Relaxed structures: amorphous Si71La18B11 oxynitride with 27% N

A learned potential made each cell by melting and quenching, and DFT then relaxed it at 0 K.

A cell of the glass, with its volume free (B4La7N17O45Si27), relaxed in r2SCAN+rVV10:
100
Lattice="11.0911 0 0 0 11.0911 0 0 0 11.0911" pbc="T T T"
Si 0.301 0.164 0.045
Si 4.07 7.56 0.048
O 7.892 6.759 0.071
Si 8 3.318 0.228
Si 2.837 4.859 0.459
O 2.834 6.517 0.48
La 0.601 7.583 0.495
N 1.37 1.315 0.6
O 6.848 4.439 0.58
N 1.396 3.954 0.722
N 9.774 0.316 0.859
N 0.603 9.83 0.881
N 3.677 2.058 0.963
B 9.041 1.37 1.281
N 10.38 5.584 1.303
O 4.338 8.501 1.353
N 8.337 2.422 1.612
O 9.507 8.579 1.623
N 3.861 4.395 1.765
Si 10.257 9.991 1.781
Si 2.433 1.209 1.909
B 4.256 3.024 1.9
Si 0.382 4.452 2.064
O 3.149 10.821 2.235
La 8.377 7 2.767
Si 4.872 7.972 2.814
O 1.588 5.377 2.945
O 6.436 8.033 2.919
O 4.981 2.668 3.023
O 10.735 3.49 3.131
Si 3.203 5.129 3.147
O 2.013 1.801 3.312
N 4.167 6.537 3.351
O 10.313 10.407 3.358
Si 3.762 10.551 3.723
O 5.109 0.307 3.939
O 4.107 8.987 3.861
O 6.584 5.226 4.181
O 0.774 8.415 4.162
Si 5.173 1.868 4.417
La 8.658 3.826 4.391
Si 5.12 5.695 4.604
N 3.717 4.562 4.698
O 9.371 6.044 4.718
Si 10.704 9.429 4.678
La 0.227 1.47 4.815
O 2.776 10.737 5.007
O 8.973 1.541 5.067
O 6.604 2.3 5.064
O 9.415 8.506 5.091
La 2.494 7.58 5.295
N 3.945 1.964 5.675
O 0.017 10.513 5.758
Si 3.209 3.494 5.928
O 4.897 6.659 5.871
Si 7.657 1.273 5.969
O 1.571 3.337 5.99
Si 9.271 7.096 5.969
O 10.185 3.832 6.232
N 6.937 10.923 6.228
Si 3.29 0.487 6.326
O 7.864 7.042 6.699
Si 0.386 3.767 7.134
O 10.477 6.934 7.095
O 1.946 0.697 7.194
O 4.326 10.689 7.187
O 2.839 8.471 7.255
O 7.918 2.053 7.441
O 3.535 4.091 7.402
Si 5.927 10.75 7.472
La 5.961 7.07 7.788
O 0.301 2.433 8.106
N 1.016 5.052 8.121
O 6.353 9.432 8.436
Si 0.05 6.507 8.545
Si 1.248 1.215 8.568
Si 2.742 4.859 8.611
O 3.413 6.359 8.626
O 5.926 0.824 8.721
Si 2.662 7.893 8.741
Si 7.492 1.394 8.852
O 6.76 5.446 9.143
O 8.307 -0.001 9.201
N 1.087 7.619 9.237
O 0.359 0.201 9.488
O 2.513 1.704 9.474
O 8.513 8.438 9.591
Si 7.51 9.734 9.643
N 9.949 6.373 9.937
N 3.639 8.643 9.945
O 7.487 2.386 10.097
N 3.134 4.1 10.078
B 8.797 7.22 10.175
O 9.282 4.121 10.7
Si 6.668 5.724 10.689
La 4.529 10.789 10.774
Si 2.326 2.618 10.906
O 6.593 9.988 10.94
O 5.319 6.557 11.013
B 9.898 5.288 11.069

A cell of the glass, with its volume free (B4La7N17O47Si28), relaxed in r2SCAN+rVV10:
103
Lattice="11.299 0 0 0 11.299 0 0 0 11.299" pbc="T T T"
Si 5.913 7.855 0.136
O 2.898 3.585 0.248
N 4.197 7.849 0.218
O 7.345 0.43 0.256
O 10.927 7.215 0.267
N 6.752 6.315 0.359
Si 0.107 1.467 0.735
Si 0.983 8.043 0.657
Si 7.701 10.207 0.672
N 0.076 3.202 0.804
O 9.018 4.827 0.829
N 6.471 9.111 1.202
O 1.616 1.4 1.326
Si 1.8 3.065 1.31
O 0.549 9.416 1.45
O 10.136 0.794 1.535
La 7.634 2.345 1.551
Si 7.749 5.637 1.586
O 1.958 7.304 1.724
Si 3.58 7.548 1.828
O 5.365 2.034 2.014
O 8.64 10.324 2.077
O 6.914 4.454 2.316
B 9.787 11.022 2.312
O 4.339 6.3 2.418
O 8.371 6.747 2.52
N 3.947 9.04 2.647
Si 5.621 9.362 2.692
N 2.192 3.661 2.825
O 3.501 0.345 3.102
Si 0.5 9.494 3.081
O 5.99 10.917 3.108
Si 4.987 0.972 3.168
La 4.705 4.256 3.226
O 10.557 10.573 3.352
O 11.091 8.076 3.578
O 8.445 2.089 3.727
Si 0.905 4.095 3.698
O 6.206 8.286 3.836
Si 3.219 10.168 3.76
O 0.737 5.657 3.868
La 8.653 8.39 3.96
N 1.658 9.851 4.152
N 11.078 3.136 4.447
O 5.201 1.859 4.517
Si 0.014 6.862 4.65
Si 9.429 2.644 4.85
N 5.409 5.611 5.121
O 9.841 6.488 5.104
Si 6.013 7.2 5.136
O 4.173 10.181 5.084
B 0.181 1.923 5.228
O 1.281 1.294 5.528
O 10.201 1.389 5.635
O 7.512 7.25 5.752
O 9.158 9.906 5.817
O 8.565 3.486 5.945
O 0.867 7.35 5.935
O 2.786 5.641 6.017
La 6.595 1.813 6.248
N 4.79 7.803 6.24
La 0.266 10.6 6.187
O 6.46 9.939 6.281
Si 4.327 6.103 6.358
Si 4.852 9.494 6.374
La 8.783 5.577 6.926
Si 1.509 6.145 6.915
Si 7.976 10.072 6.898
N 0.336 5.06 7.388
O 7.925 0.259 7.573
O 4.219 10.339 7.596
O 5.73 3.016 7.794
O 4.618 5.481 7.808
O 8.353 8.962 8.047
O 1.746 9.506 8.137
O 10.96 0.239 8.218
O 2.194 6.979 8.154
Si 5.482 4.378 8.624
Si 3.025 10.537 8.696
Si 0.627 4.255 8.835
N 2.374 0.717 8.918
O 0.302 2.657 8.856
N 7.031 5.063 8.927
O 11.129 7.663 9.001
Si 1.411 8.132 8.958
Si 0.793 1.088 9.063
O 2.166 4.381 9.419
La 9.013 0.64 9.621
Si 8.05 8.618 9.589
O 8.828 6.983 9.77
N 6.516 7.933 9.801
O 4.52 4.068 9.937
O 3.761 9.715 9.941
N 10.719 4.975 9.972
Si 7.142 6.283 10.004
Si 10.463 6.654 10.111
B 3.189 4.001 10.255
O 0.048 0.774 10.577
N 1.904 8.317 10.567
B 3.348 8.657 10.68
N 8.645 9.688 10.673
O 9.141 2.687 10.78
Si 10.079 3.947 11.227

A cell of the glass, with its volume free (B4La7N17O45Si27), relaxed in r2SCAN+rVV10:
100
Lattice="11.1232 0 0 0 11.1232 0 0 0 11.1232" pbc="T T T"
Si 9.647 8.762 0.161
O 8.305 7.857 0.311
O 3.583 0.879 0.388
N 6.456 5.98 0.647
O 1.713 4.993 0.73
O 4.303 4.159 0.936
O 5.88 8.637 1.036
N 1.677 10.23 1.05
Si 9.482 4.498 1.319
Si 7.068 7.487 1.286
O 10.42 3.152 1.398
Si 2.343 0.596 1.542
O 7.436 11.04 1.473
O 10.503 5.792 1.563
N 10.348 8.871 1.629
Si 5.25 5.268 1.71
Si 0.94 6.036 1.665
N 1.651 7.581 1.747
N 1.292 1.805 1.877
O 4.145 6.475 2.031
Si 0.811 9.148 2.039
B 0.364 2.729 2.23
O 8.44 4.418 2.501
La 5.304 10.733 2.639
Si 2.893 7.051 2.801
O 3.143 0.315 2.943
La 8.295 1.863 2.915
O 7.458 7.578 2.852
O 5.791 4.798 3.12
O 1.765 5.683 3.245
O 0.734 9.502 3.638
O 9.873 0.445 3.727
N 0.372 3.273 3.678
La 9.32 9.206 3.806
N 6.432 1.059 3.931
O 3.3 8.041 3.964
La 0.994 0.641 4.287
Si 1.398 4.482 4.426
La 7.504 5.613 4.404
O 8.774 3.542 4.923
O 4.773 10.063 4.892
O 9.745 7.042 4.995
Si 10.351 3.473 5.054
O 2.848 4.16 5.08
Si 4.107 8.663 5.237
N 0.142 4.836 5.552
O 5.213 7.569 5.66
O 8.024 9.979 5.72
La 6.016 0.676 5.979
O 10.699 2.187 6.022
O 1.154 7.12 5.974
Si 10.782 6.393 6.057
O 3.1 8.8 6.497
Si 3.417 3.802 6.616
N 1.493 11.079 6.699
O 2.776 2.293 6.832
N 7.304 6.577 6.768
N 5.012 3.734 7.006
Si 5.909 7.403 7.144
Si 1.83 8.041 7.09
Si 8.665 10.029 7.194
B 0.39 10.328 7.189
N 10.181 10.902 7.207
Si 10.459 1.468 7.466
O 2.692 4.945 7.552
Si 1.978 1.186 7.687
N 10.207 6.521 7.701
N 0.619 9.013 7.79
O 6.852 2.274 7.942
Si 8.461 6.879 7.899
O 6.063 8.913 7.874
O 4.817 6.622 8.07
N 8.898 8.595 8.077
N 7.488 10.908 8.127
O 0.637 1.821 8.371
O 9.241 1.993 8.352
Si 5.692 3.309 8.452
Si 3.398 6.041 8.511
O 2.324 7.294 8.477
Si 10.461 8.076 8.477
B 6.625 9.857 8.735
Si 7.846 1.333 8.782
O 2.833 0.691 9.043
O 7.948 6.371 9.362
O 4.87 2.259 9.468
O 6.398 4.303 9.548
O 3.471 5.537 10.026
Si 3.514 1.747 10.132
O 10.711 8.156 10.113
La 2.211 9.424 10.113
N 6.454 9.914 10.164
O 7.671 1.249 10.381
O 2.581 3.047 10.369
Si 7.352 5.296 10.417
O 4.275 8.814 10.408
O 9.142 10.206 10.676
B 5.499 9.071 10.867
O 8.704 4.559 11.015
Si 7.682 10.851 11.024
Si 3.024 4.42 11.096

A cell of the glass, with its volume free (B5La6N17O45Si27), relaxed in r2SCAN+rVV10:
100
Lattice="10.7788 0 0 0 10.7788 0 0 0 10.7788" pbc="T T T"
O 10.687 6.391 0.434
Si 1.246 5.268 0.603
N 8.311 7.44 0.581
La 1.157 0.706 0.673
N 4.833 2.88 0.699
O 1.804 8.731 0.65
O 2.369 4 0.799
O 5.959 5.341 0.861
O 5.981 8.917 0.996
O 2.404 6.47 1.105
O 6.382 0.785 1.191
B 2.594 7.826 1.308
Si 9.409 6.476 1.457
Si 7.245 8.103 1.668
Si 5.565 4.072 1.796
O 8.76 5.082 1.885
O 10.106 10.681 1.933
Si 6.189 10.212 2.032
O 0.682 4.847 2.15
O 3.567 8.294 2.152
B 8.994 10.217 2.248
O 6.938 3.326 2.31
N 7.8 9.644 2.452
O 9.893 7.338 2.757
O 2.549 0.041 2.911
O 1.427 2.316 2.942
O 9.672 2.93 2.892
O 4.539 4.502 2.94
Si 8.31 3.92 2.957
O 6.77 7.261 3.001
Si 0.373 3.598 3.13
Si 3.441 9.455 3.436
N 5.166 10.015 3.368
La 2.901 5.833 3.663
Si 2.079 1.226 3.993
O 2.166 8.279 3.991
Si 9.9 7.607 4.336
N 8.192 4.381 4.545
O 10.229 9.17 4.545
Si 6.91 7.373 4.62
O 7.909 1.489 4.738
N 0.514 4.143 4.697
B 5.718 10.013 4.76
O 0.811 0.63 4.871
O 0.186 6.57 5.017
O 8.481 7.313 5.039
N 3.279 1.791 5.064
N 3.455 9.769 5.235
B 10.757 5.234 5.38
N 6.054 6.096 5.396
N 6.357 8.862 5.356
Si 6.856 4.536 5.498
O 3.281 4.568 5.451
N 5.783 3.172 5.599
Si 2.396 8.507 5.627
N 5.597 0.39 5.697
Si 4.064 3.215 5.743
Si 0.086 10.137 5.694
Si 6.702 1.684 5.768
La 9.782 2.421 5.758
Si 3.903 0.432 5.972
O 2.921 7.128 6.195
O 1.142 9.144 6.447
N 9.862 0.114 6.727
O 10.212 5.046 6.681
B 5.693 6.388 6.77
O 7.521 4.585 7.086
Si 6.446 8.909 7.086
N 7.563 1.599 7.332
O 3.744 3.102 7.385
O 4.895 5.666 7.549
O 6.443 7.337 7.51
N 3.336 0.59 7.602
Si 8.545 0.17 7.674
Si 8.985 4.897 7.745
La 2.558 5.43 7.756
O 7.811 9.478 7.801
N 1.111 2.746 7.886
O 5.192 9.493 7.909
Si 2.64 2.11 8.104
N 9.318 3.458 8.641
O 8.787 6.17 8.684
Si 4.29 10.532 8.741
Si 8.138 2.21 8.858
O 1.542 7.528 9.017
O 8.795 0.728 9.234
Si 0.211 3.245 9.234
La 6.258 5.505 9.526
La 9.799 8.026 9.466
O 3.932 4.701 9.618
O 0.618 9.93 9.645
O 5.222 0.703 9.665
O 3.31 9.643 9.675
O 2.934 2.16 9.761
O 0.866 4.722 9.763
Si 1.866 8.9 9.769
O 6.998 2.624 9.961
O 0.082 2.343 10.562
Si 3.519 3.492 10.592
Si 5.842 1.722 10.772

A cell of the glass, with its volume free (B4La7N17O47Si28), relaxed in r2SCAN+rVV10:
103
Lattice="11.1711 0 0 0 11.1711 0 0 0 11.1711" pbc="T T T"
O 4.543 4.017 0.034
O 8.721 9.865 0.344
N 8.291 5.016 0.553
O 1.674 7.325 0.624
O 2.21 4.347 0.667
Si 0.578 4.661 0.673
La 6.549 9.396 0.65
O 3.275 0.245 0.914
N 10.652 3.409 0.884
Si 9.618 8.68 0.937
Si 2.949 8.008 1.254
Si 9.129 3.762 1.55
N 8.327 2.284 1.583
O 8.564 7.574 1.585
O 6.635 0.072 1.661
O 0.185 5.84 1.894
Si 8.197 5.989 1.909
O 3.996 7.198 2.195
O 10.558 9.197 2.157
O 2.514 9.269 2.15
Si 2.572 10.871 2.223
Si 7.149 1.426 2.396
O 1.033 0.091 2.516
O 5.725 2.252 2.666
O 9.023 4.879 2.833
O 6.817 6.201 2.767
Si 0.004 10.209 3.221
O 1.202 4.196 3.347
O 3.495 0.246 3.413
Si 0.67 5.732 3.442
O 3.726 3.86 3.769
Si 3.656 7.136 3.807
O 7.672 0.907 3.901
Si 5.126 3.006 3.933
N 1.929 6.836 3.924
O 10.183 0.069 4.001
Si 6.446 5.657 4.247
Si 2.254 3.699 4.421
O 6.255 4.05 4.403
O 0.699 9.341 4.42
O 8.305 9.435 4.378
O 1.95 2.108 4.638
O 3.412 8.611 4.606
Si 8.631 10.993 4.61
N 4.917 6.438 4.651
Si 3.168 1.014 4.784
O 10.896 5.751 4.839
Si 1.782 8.239 4.968
N 4.585 1.895 5.16
N 7.25 6.172 5.67
O 1.807 4.494 5.803
O 2.563 0.023 5.867
O 10.65 3.211 5.889
Si 0.119 4.665 6.046
La 0.086 1.101 6.177
Si 5.702 6.771 6.172
N 8.943 0.059 6.312
La 8.453 8.265 6.299
O 6.188 11.094 6.389
Si 5.516 1.5 6.49
N 1.814 8.093 6.623
O 5.955 8.313 6.591
N 6.995 2.24 6.768
La 4.136 9.744 6.79
Si 7.601 0.676 7.078
O 5.097 5.848 7.349
O 10.326 8.092 7.547
O 11.122 5.221 7.585
La 7.013 4.386 7.751
Si 0.659 8.554 7.763
O 0.619 10.239 7.869
N 4.624 1.246 7.955
O 3.171 3.592 7.989
La 2.772 5.822 8.01
O 1.737 1.326 8.124
Si 3.187 2.111 8.469
N 4.133 8.142 8.633
O 7.326 0.475 8.731
Si 1.284 11.169 9.049
O 10.415 3.1 9.09
Si 10.383 4.724 9.086
B 5.399 8.043 9.08
Si 5.921 1.276 9.248
N 8.741 5.206 9.187
N 1.436 8.01 9.283
N 2.775 10.436 9.535
O 6.524 8.175 9.614
Si 2.967 8.734 9.695
N 6.237 2.798 9.78
O 3.229 1.839 10.085
O 6.462 5.129 10.133
O 0.296 0.297 10.231
O 3.269 5.724 10.173
O 5.265 0.122 10.312
B 7.905 5.149 10.34
N 0.266 5.503 10.292
B 5.7 3.941 10.442
Si 0.618 7.154 10.549
Si 3.652 0.359 10.554
La 9.669 1.605 10.716
O 10.478 8.002 10.943
B 3.336 4.709 11.066
O 3.773 8.611 11.155

A cell of the glass, with its volume free (B4La7N17O45Si27), relaxed in r2SCAN+rVV10:
100
Lattice="10.9701 0 0 0 10.9701 0 0 0 10.9701" pbc="T T T"
Si 5.28 6.847 0.099
O 6.139 2.694 0.315
O 6.127 5.41 0.3
N 3.775 7.066 0.695
O 6.319 7.962 0.754
Si 10.853 0.729 0.934
Si 9.31 3.343 0.937
O 7.364 0.297 1.108
O 10.271 4.642 1.093
O 1.694 5.673 1.124
Si 6.35 4.062 1.191
Si 2.436 10.328 1.267
N 9.894 10.336 1.306
O 4.088 10.704 1.305
O 7.925 3.95 1.517
N 1.481 0.734 1.686
N 9.711 1.851 1.663
La 10.613 8.124 1.818
Si 8.728 0.372 2.044
Si 0.599 4.866 2.039
O 1.241 3.393 2.082
O 2.004 9.005 2.053
La 5.71 1.228 2.421
Si 6.544 8.033 2.413
Si 1.878 2.062 2.648
N 5.469 3.785 2.564
N 8.206 7.836 2.567
O 3.494 2.401 2.79
B 4.11 3.713 2.997
La 3.018 6.949 3.127
O 5.626 6.889 3.082
O 6.145 9.491 3.11
N 0.334 5.884 3.335
B 8.418 6.891 3.477
N 8.157 0.295 3.646
O 3.564 4.682 3.736
O 10.662 8.911 3.893
O 1.257 1.817 4.123
N 8.552 5.899 4.324
Si 7.001 10.258 4.322
O 10.134 3.687 4.474
Si 10.17 5.276 4.495
O 7.259 3.075 4.686
La 6.106 5.136 4.651
O 5.729 0.366 4.82
La 9.748 1.68 5.249
O 3.694 7.5 5.213
B 1.795 1.766 5.364
Si 0.03 9.286 5.377
O 7.355 9.205 5.49
O 2.907 1.027 5.61
O 0.122 10.802 5.772
B 7.381 3.05 6.032
O 10.567 5.775 6.039
O 4.96 2.894 6.096
N 1.129 8.119 6.087
Si 5.66 1.346 6.156
O 1.152 2.499 6.328
O 9.715 8.427 6.344
Si 2.813 8.129 6.38
N 7.25 1.674 6.631
O 7.486 4.248 6.701
Si 10.845 7.174 6.728
O 3.216 9.65 6.702
Si 8.115 8.843 6.918
Si 3.199 0.218 7.011
O 4.764 0.623 7.303
O 4.624 5.273 7.346
Si 4.609 3.61 7.579
O 7.649 7.449 7.606
O 3.124 7.398 7.801
N 9.507 1.725 7.91
Si 1.707 2.448 7.884
O 3.079 3.269 7.907
N 8.112 10.17 7.918
Si 8.059 0.897 7.956
N 2.056 0.77 8.165
O 10.802 6.964 8.319
Si 3.971 6.262 8.509
La 7.415 5.367 8.604
N 5.73 3.41 8.772
O 0.626 3.128 8.852
O 0.478 9.5 8.908
Si 10.292 2.197 9.282
O 7.141 1.123 9.364
O 5.303 6.765 9.378
Si 1.273 10.847 9.423
Si 0.013 8.06 9.515
O 2.923 5.605 9.576
Si 5.875 2.101 9.775
O 5.331 9.697 10
O 4.534 1.22 10.087
N 0.117 0.931 10.208
O 9.299 3.118 10.263
La 7.671 9.678 10.284
O 9.627 8.106 10.374
O 1.22 7.516 10.48
N 2.504 10.311 10.493
Si 4.202 10.655 10.528
Si 2.426 6.477 10.887
